Relaxed structures: C2/c Pd5B2(100) on P63mc GaN(11-20)

1 cell of Pd5B2(100) on 1 of GaN(11-20), with [010] along [0001]; the film is strained by +4.4% and +0.6% in the plane and −2.0% along its normal. The learned potential PET-MAD placed the film on the substrate, for up to three pairs of terminations. DFT then relaxed up to 6 Å on each side of the interface, with the rest of the substrate held and the rest of the film rigid, and the same atoms of each slab alone.

The interface (8 B, 24 Ga, 24 N and 20 Pd atoms), relaxed in r2SCAN+rVV10:
76
Lattice="5.1828 0 0 0 5.512 0 0 0 44.8" pbc="T T F"
N 3.25 0.934 7.188
N 0.658 4.575 7.188
Ga 5.057 0.725 7.416
Ga 2.465 4.783 7.414
Ga 2.592 1.857 8.736
Ga 5.181 3.653 8.736
N 0.642 1.835 8.775
N 3.233 3.675 8.775
N 3.223 0.927 10.364
Ga 5.177 0.911 10.392
N 0.632 4.583 10.364
Ga 2.586 4.6 10.392
N 0.639 1.837 11.959
Ga 2.591 1.837 11.959
Ga 0 3.675 11.959
N 3.23 3.675 11.959
Ga 0 0.919 13.55
N 3.23 0.919 13.55
N 0.639 4.593 13.55
Ga 2.591 4.593 13.55
N 0.639 1.837 15.141
Ga 2.591 1.837 15.141
Ga 0 3.675 15.141
N 3.23 3.675 15.141
Ga 0 0.919 16.732
N 3.23 0.919 16.732
N 0.639 4.593 16.732
Ga 2.591 4.593 16.732
N 0.639 1.837 18.324
Ga 2.591 1.837 18.324
Ga 0 3.675 18.324
N 3.23 3.675 18.324
N 3.225 0.913 19.908
Ga 5.176 0.915 19.909
N 0.63 4.589 19.925
Ga 2.582 4.592 19.901
N 0.629 1.832 21.509
Ga 2.58 1.837 21.486
N 3.218 3.664 21.472
Ga 5.164 3.667 21.52
N 3.221 0.883 23.062
Ga 5.159 0.891 23.069
N 0.633 4.587 23.119
Ga 2.57 4.579 23.063
N 3.277 3.595 24.509
Ga 2.627 1.824 24.631
N 0.642 1.829 24.652
Ga 5.173 3.741 24.772
B 0.336 1.285 25.956
Pd 2.679 4.328 26.423
Pd 3.645 1.596 26.842
B 1.768 0.572 26.892
Pd 0.059 4.863 26.995
Pd 0.949 2.369 27.806
Pd 2.381 0.235 28.851
Pd 3.449 3.243 28.903
B 1.815 1.976 30.007
Pd 4.949 1.106 30.148
Pd 0.752 3.872 30.168
B 3.981 4.719 30.315
Pd 2.442 0.31 31.465
Pd 3.132 3.065 31.467
Pd 0.681 2.311 32.649
Pd 4.898 5.067 32.646
B 3.89 1.452 32.935
B 1.684 4.208 32.942
Pd 2.472 0.268 34.148
Pd 3.114 3.023 34.15
Pd 5.059 1.174 34.967
Pd 0.525 3.93 34.965
B 4.331 2.636 36.32
B 1.22 5.394 36.331
Pd 2.377 1.734 36.572
Pd 3.171 4.488 36.574
Pd 5.024 0.909 37.564
Pd 0.512 3.664 37.562

The strained slab of C2/c Pd5B2(100) alone (8 B and 20 Pd atoms), relaxed in r2SCAN+rVV10:
28
Lattice="5.1828 0 0 0 5.512 0 0 0 25.6" pbc="T T F"
Pd 3.293 1.485 7.284
Pd 2.218 4.241 7.284
B 1.435 0.625 7.696
B 4.077 3.381 7.697
Pd 0.555 2.339 8.464
Pd 4.957 5.095 8.464
Pd 2.341 0.382 9.614
Pd 3.17 3.138 9.615
B 1.649 1.911 10.947
B 3.862 4.667 10.949
Pd 4.855 1.075 10.978
Pd 0.656 3.831 10.977
Pd 2.409 0.25 12.232
Pd 3.099 3.005 12.234
Pd 0.648 2.251 13.415
Pd 4.865 5.007 13.413
B 3.858 1.392 13.702
B 1.652 4.148 13.708
Pd 2.44 0.208 14.915
Pd 3.081 2.963 14.917
Pd 5.026 1.113 15.734
Pd 0.493 3.87 15.732
B 4.298 2.576 17.087
B 1.187 5.334 17.097
Pd 2.345 1.673 17.338
Pd 3.139 4.428 17.34
Pd 4.992 0.849 18.331
Pd 0.48 3.604 18.329

The interface (8 B, 24 Ga, 24 N and 20 Pd atoms), relaxed in r2SCAN+rVV10:
76
Lattice="5.1828 0 0 0 5.512 0 0 0 43.2" pbc="T T F"
N 3.25 0.934 6.5
N 0.658 4.575 6.501
Ga 5.057 0.725 6.728
Ga 2.465 4.783 6.726
Ga 2.592 1.857 8.049
Ga 5.181 3.653 8.048
N 0.642 1.835 8.087
N 3.233 3.675 8.087
N 3.223 0.927 9.677
Ga 5.177 0.911 9.704
N 0.632 4.583 9.676
Ga 2.586 4.6 9.704
N 0.639 1.837 11.271
Ga 2.591 1.837 11.271
Ga 0 3.675 11.271
N 3.23 3.675 11.271
Ga 0 0.919 12.862
N 3.23 0.919 12.862
N 0.639 4.593 12.862
Ga 2.591 4.593 12.862
N 0.639 1.837 14.454
Ga 2.591 1.837 14.454
Ga 0 3.675 14.454
N 3.23 3.675 14.454
Ga 0 0.919 16.045
N 3.23 0.919 16.045
N 0.639 4.593 16.045
Ga 2.591 4.593 16.045
N 0.639 1.837 17.636
Ga 2.591 1.837 17.636
Ga 0 3.675 17.636
N 3.23 3.675 17.636
Ga 0 0.911 19.213
N 3.233 0.911 19.222
N 0.64 4.589 19.228
Ga 2.591 4.589 19.227
N 0.646 1.833 20.784
Ga 2.591 1.836 20.803
Ga 0.002 3.663 20.818
N 3.234 3.668 20.814
Ga 0.015 0.896 22.369
N 3.262 0.891 22.387
N 0.65 4.6 22.406
Ga 2.596 4.586 22.419
N 0.718 1.917 23.794
Ga 2.642 1.876 23.905
N 3.26 3.675 23.974
Ga 5.18 3.68 24.003
Pd 1.932 4.271 25.688
Pd 0.997 1.485 25.82
Pd 3.61 0.84 26.552
Pd 4.514 3.611 26.63
B 2.546 2.602 27.038
B 0.467 5.353 27.049
Pd 1.735 4.062 28.336
Pd 1.306 1.302 28.383
Pd 3.879 2.374 29.032
Pd 4.327 5.143 29.036
B 0.027 1.066 30.296
B 2.999 3.823 30.262
Pd 1.966 0.137 30.723
Pd 1.076 2.896 30.718
Pd 3.764 2.143 31.73
Pd 4.454 4.898 31.731
B 3.01 0.481 33.036
Pd 1.027 1.327 32.985
B 0.023 3.236 33.042
Pd 2.008 4.083 32.986
Pd 3.698 2.009 34.348
Pd 4.517 4.765 34.349
Pd 1.922 0.065 35.497
Pd 1.115 2.823 35.499
B 2.778 1.773 36.268
B 0.256 4.533 36.27
Pd 4.647 0.898 36.696
Pd 3.574 3.652 36.698

The strained slab of C2/c Pd5B2(100) alone (8 B and 20 Pd atoms), relaxed in r2SCAN+rVV10:
28
Lattice="5.1828 0 0 0 5.512 0 0 0 24" pbc="T T F"
Pd 1.138 1.634 6.533
Pd 1.837 4.391 6.532
Pd 3.708 0.809 7.404
Pd 4.458 3.569 7.401
B 2.548 2.624 7.737
B 0.444 5.383 7.755
Pd 1.291 1.243 9.122
Pd 1.753 4 9.123
Pd 3.87 2.306 9.819
Pd 4.36 5.064 9.817
B 0.042 1.036 11.035
B 3 3.789 11.031
Pd 1.973 0.111 11.481
Pd 1.071 2.868 11.481
Pd 3.768 2.12 12.504
Pd 4.458 4.875 12.506
B 3.014 0.458 13.811
Pd 1.031 1.304 13.759
B 0.027 3.213 13.816
Pd 2.012 4.061 13.76
Pd 3.702 1.986 15.123
Pd 4.521 4.742 15.124
Pd 1.926 0.042 16.272
Pd 1.119 2.8 16.274
B 2.781 1.751 17.043
B 0.26 4.51 17.044
Pd 4.651 0.876 17.471
Pd 3.578 3.629 17.473

The interface (8 B, 24 Ga, 24 N and 20 Pd atoms), relaxed in r2SCAN+rVV10:
76
Lattice="5.1828 0 0 0 5.512 0 0 0 44.8" pbc="T T F"
N 3.25 0.934 7.175
N 0.658 4.575 7.176
Ga 5.057 0.725 7.403
Ga 2.465 4.783 7.401
Ga 2.592 1.857 8.724
Ga 5.181 3.653 8.723
N 0.642 1.835 8.762
N 3.233 3.675 8.762
N 3.223 0.927 10.352
Ga 5.177 0.911 10.379
N 0.632 4.583 10.351
Ga 2.586 4.6 10.379
N 0.639 1.837 11.946
Ga 2.591 1.837 11.946
Ga 0 3.675 11.946
N 3.23 3.675 11.946
Ga 0 0.919 13.537
N 3.23 0.919 13.537
N 0.639 4.593 13.537
Ga 2.591 4.593 13.537
N 0.639 1.837 15.129
Ga 2.591 1.837 15.129
Ga 0 3.675 15.129
N 3.23 3.675 15.129
Ga 0 0.919 16.72
N 3.23 0.919 16.72
N 0.639 4.593 16.72
Ga 2.591 4.593 16.72
N 0.639 1.837 18.311
Ga 2.591 1.837 18.311
Ga 0 3.675 18.311
N 3.23 3.675 18.311
N 3.232 0.916 19.902
Ga 5.182 0.917 19.89
N 0.64 4.596 19.901
Ga 2.591 4.594 19.897
N 0.647 1.847 21.459
Ga 2.593 1.842 21.488
Ga 0.002 3.677 21.494
N 3.235 3.672 21.478
Ga 0.011 0.923 23.044
N 3.26 0.897 23.076
N 0.654 4.62 23.077
Ga 2.597 4.595 23.071
N 0.726 1.943 24.486
Ga 2.645 1.837 24.64
N 3.298 3.641 24.577
Ga 0.018 3.72 24.7
Pd 0.662 0.977 26.323
Pd 2.126 4.052 26.297
Pd 3.288 1.384 27.271
Pd 4.627 4.12 27.434
B 0.034 2.136 27.901
B 2.684 4.999 27.987
Pd 1.016 0.465 28.909
Pd 1.693 3.221 28.867
Pd 4.346 2.55 29.869
Pd 3.533 5.315 29.913
B 2.434 1.68 30.378
B 0.255 4.407 30.395
Pd 0.997 0.534 31.53
Pd 1.711 3.291 31.53
Pd 3.586 1.392 32.416
Pd 4.302 4.149 32.416
B 5.051 0.249 33.567
B 2.829 3.005 33.563
Pd 0.919 2.102 34.008
Pd 1.778 4.857 34.01
Pd 3.617 1.371 35.033
Pd 4.26 4.126 35.032
B 4.973 2.445 36.41
B 2.898 5.2 36.404
Pd 0.935 0.565 36.456
Pd 1.754 3.321 36.459
Pd 3.589 1.286 37.632
Pd 4.279 4.045 37.63

The strained slab of C2/c Pd5B2(100) alone (8 B and 20 Pd atoms), relaxed in r2SCAN+rVV10:
28
Lattice="5.1828 0 0 0 5.512 0 0 0 25.6" pbc="T T F"
Pd 1.058 1.469 7.17
Pd 1.713 4.225 7.17
Pd 3.541 0.841 8.187
Pd 4.413 3.597 8.188
B 0.075 1.806 8.848
B 2.697 4.562 8.847
Pd 1.922 2.688 9.603
Pd 0.85 5.444 9.603
Pd 4.554 2.384 10.774
Pd 3.402 5.14 10.773
B 2.601 1.571 11.297
B 0.172 4.327 11.298
Pd 1.031 0.483 12.313
Pd 1.745 3.24 12.313
Pd 3.62 1.34 13.199
Pd 4.336 4.098 13.199
B 5.085 0.197 14.349
B 2.863 2.953 14.346
Pd 0.953 2.051 14.791
Pd 1.812 4.806 14.793
Pd 3.651 1.319 15.816
Pd 4.294 4.074 15.814
Pd 0.969 0.513 17.238
B 5.007 2.393 17.192
Pd 1.788 3.27 17.242
B 2.932 5.149 17.186
Pd 3.623 1.235 18.415
Pd 4.313 3.993 18.413
